Relaxed surfaces of Sn3GeTe4 (R3m)

Miller indices refer to the conventional cell with roughly a = 8.9 Å, c = 11.4 Å. A slab's termination, or an adsorbate's site, needn't be the most stable one. Unless it was free, the lattice is the bulk crystal's, which may come from another functional.

A (11-20) slab with O added as an adsorbate (2 Ge, 1 O, 6 Sn and 8 Te atoms), relaxed in r2SCAN+rVV10 with the first 10 atoms held:
17
Lattice="6.2963 0 0 0.2396 8.9854 0 0 0 23.0926" pbc="T T F"
Te 4.422 3.972 5.97
Sn 1.068 3.832 6.119
Te 1.277 1.59 8.031
Sn 4.267 1.804 8.009
Ge 4.187 5.671 8.142
Te 1.397 6.013 8.056
Sn 1.143 3.788 10.121
Te 4.395 3.789 10.212
Te 4.515 8.281 10.381
Sn 1.263 8.281 10.472
Sn 4.438 6.155 12.506
Ge 3.828 0.931 12.639
Te 1.407 6.018 12.553
Te 1.053 1.553 12.653
O 5.228 1.972 12.669
Sn 1.224 8.225 14.541
Te 4.591 8.263 14.72

A (11-20) slab with O added as an adsorbate (2 Ge, 1 O, 6 Sn and 8 Te atoms), relaxed in r2SCAN+rVV10 with the first 10 atoms held:
17
Lattice="6.2963 0 0 0.2396 8.9854 0 0 0 23.0926" pbc="T T F"
Te 4.422 3.972 5.97
Sn 1.068 3.832 6.119
Te 1.277 1.59 8.031
Sn 4.267 1.804 8.009
Ge 4.187 5.671 8.142
Te 1.397 6.013 8.056
Sn 1.143 3.788 10.121
Te 4.395 3.789 10.212
Te 4.515 8.281 10.381
Sn 1.263 8.281 10.472
Te 1.297 1.56 12.528
Te 1.346 6.032 12.549
Ge 3.959 1.094 12.602
Sn 4.248 6.272 12.628
Sn 0.529 8.352 14.17
Te 3.948 8.368 14.853
O 2.017 8.338 15.442

A (11-20) slab with O added as an adsorbate (2 Ge, 1 O, 6 Sn and 8 Te atoms), relaxed in r2SCAN+rVV10 with the first 10 atoms held:
17
Lattice="6.2963 0 0 0.2396 8.9854 0 0 0 23.0926" pbc="T T F"
Te 4.422 3.972 5.97
Sn 1.068 3.832 6.119
Te 1.277 1.59 8.031
Sn 4.267 1.804 8.009
Ge 4.187 5.671 8.142
Te 1.397 6.013 8.056
Sn 1.143 3.788 10.121
Te 4.395 3.789 10.212
Te 4.515 8.281 10.381
Sn 1.263 8.281 10.472
Ge 3.843 1.166 12.504
Te 1.093 1.558 12.472
Te 1.575 6.002 12.49
Sn 4.636 6.474 12.841
O 0.38 7.131 13.673
Te 3.842 8.502 14.782
Sn 0.828 8.815 14.85

A (11-20) slab with S added as an adsorbate (2 Ge, 1 S, 6 Sn and 8 Te atoms), relaxed in r2SCAN+rVV10 with the first 10 atoms held:
17
Lattice="6.2963 0 0 0.2396 8.9854 0 0 0 23.0926" pbc="T T F"
Te 4.422 3.972 5.97
Sn 1.068 3.832 6.119
Te 1.277 1.59 8.031
Sn 4.267 1.804 8.009
Ge 4.187 5.671 8.142
Te 1.397 6.013 8.056
Sn 1.143 3.788 10.121
Te 4.395 3.789 10.212
Te 4.515 8.281 10.381
Sn 1.263 8.281 10.472
Te 1.389 5.982 12.527
Sn 4.432 6.015 12.479
Ge 3.718 0.755 12.738
Te 1.165 1.457 12.756
S 4.898 2.491 13.225
Sn 1.182 8.125 14.578
Te 4.528 8.081 14.737

A (11-20) slab with S added as an adsorbate (2 Ge, 1 S, 6 Sn and 8 Te atoms), relaxed in r2SCAN+rVV10 with the first 10 atoms held:
17
Lattice="6.2963 0 0 0.2396 8.9854 0 0 0 23.0926" pbc="T T F"
Te 4.422 3.972 5.97
Sn 1.068 3.832 6.119
Te 1.277 1.59 8.031
Sn 4.267 1.804 8.009
Ge 4.187 5.671 8.142
Te 1.397 6.013 8.056
Sn 1.143 3.788 10.121
Te 4.395 3.789 10.212
Te 4.515 8.281 10.381
Sn 1.263 8.281 10.472
Te 1.277 1.582 12.501
Te 1.353 6.024 12.537
Ge 3.958 1.114 12.574
Sn 4.257 6.266 12.628
Sn 0.475 8.364 14.098
Te 4.006 8.387 14.825
S 1.742 8.375 16.08

A (11-20) slab with S added as an adsorbate (2 Ge, 1 S, 6 Sn and 8 Te atoms), relaxed in r2SCAN+rVV10 with the first 10 atoms held:
17
Lattice="6.2963 0 0 0.2396 8.9854 0 0 0 23.0926" pbc="T T F"
Te 4.422 3.972 5.97
Sn 1.068 3.832 6.119
Te 1.277 1.59 8.031
Sn 4.267 1.804 8.009
Ge 4.187 5.671 8.142
Te 1.397 6.013 8.056
Sn 1.143 3.788 10.121
Te 4.395 3.789 10.212
Te 4.515 8.281 10.381
Sn 1.263 8.281 10.472
Te 1.039 1.672 12.512
Te 1.34 6.111 12.579
Ge 4.545 2.401 12.709
Sn 4.105 6.599 12.706
S 4.83 4.485 13.766
Sn 1.143 8.436 14.448
Te 4.462 8.407 14.762

A (11-20) slab (2 Ge, 6 Sn and 8 Te atoms), relaxed in r2SCAN+rVV10 with the first 10 atoms held:
16
Lattice="6.2963 0 0 0.2396 8.9854 0 0 0 23.0926" pbc="T T F"
Te 4.422 3.972 5.97
Sn 1.068 3.832 6.119
Te 1.277 1.59 8.031
Sn 4.267 1.804 8.009
Ge 4.187 5.671 8.142
Te 1.397 6.013 8.056
Sn 1.143 3.788 10.121
Te 4.395 3.789 10.212
Te 4.515 8.281 10.381
Sn 1.263 8.281 10.472
Ge 4.055 1.184 12.461
Te 1.278 1.542 12.527
Te 1.379 6.061 12.572
Sn 4.413 6.276 12.596
Sn 1.212 8.33 14.476
Te 4.537 8.465 14.641

A (11-20) slab with H added as an adsorbate (2 Ge, 1 H, 6 Sn and 8 Te atoms), relaxed in RPBE with the first 10 atoms held:
17
Lattice="6.4883 0 0 0.4342 9.318 0 0 0 23.2702" pbc="T T F"
Te 4.633 4.098 5.891
Sn 1.181 3.974 6.078
Te 1.403 1.701 8.01
Sn 4.47 1.966 8.015
Ge 4.374 5.804 8.115
Te 1.537 6.171 8.06
Sn 1.246 3.913 10.103
Te 4.619 3.955 10.253
Te 4.836 8.614 10.517
Sn 1.463 8.572 10.668
Te 1.553 6.311 12.735
Sn 4.678 6.496 12.691
Ge 4.754 0.849 12.788
Te 1.005 1.524 12.797
H 3.456 1.84 12.843
Sn 1.559 8.566 14.722
Te 4.772 8.589 14.958

A (11-20) slab with H added as an adsorbate (2 Ge, 1 H, 6 Sn and 8 Te atoms, net moment 0.3 μB), relaxed in RPBE with the first 10 atoms held:
17
Lattice="6.4883 0 0 0.4342 9.318 0 0 0 23.2702" pbc="T T F"
Te 4.633 4.098 5.891
Sn 1.181 3.974 6.078
Te 1.403 1.701 8.01
Sn 4.47 1.966 8.015
Ge 4.374 5.804 8.115
Te 1.537 6.171 8.06
Sn 1.246 3.913 10.103
Te 4.619 3.955 10.253
Te 4.836 8.614 10.517
Sn 1.463 8.572 10.668
Ge 4.099 1.246 12.575
Te 1.355 1.612 12.589
Te 1.467 6.356 12.81
Sn 4.609 6.672 12.81
Sn 1.098 8.494 14.789
Te 4.637 8.906 14.865
H 1.172 7.526 16.297

A (11-20) slab with H added as an adsorbate (2 Ge, 1 H, 6 Sn and 8 Te atoms, net moment 0.3 μB), relaxed in RPBE with the first 10 atoms held:
17
Lattice="6.4883 0 0 0.4342 9.318 0 0 0 23.2702" pbc="T T F"
Te 4.633 4.098 5.891
Sn 1.181 3.974 6.078
Te 1.403 1.701 8.01
Sn 4.47 1.966 8.015
Ge 4.374 5.804 8.115
Te 1.537 6.171 8.06
Sn 1.246 3.913 10.103
Te 4.619 3.955 10.253
Te 4.836 8.614 10.517
Sn 1.463 8.572 10.668
Ge 4.17 1.068 12.666
Te 1.328 1.479 12.745
Te 1.476 6.282 12.699
Sn 4.482 6.292 12.94
H 4.583 4.921 14.093
Sn 1.399 8.542 14.672
Te 4.763 8.542 14.838
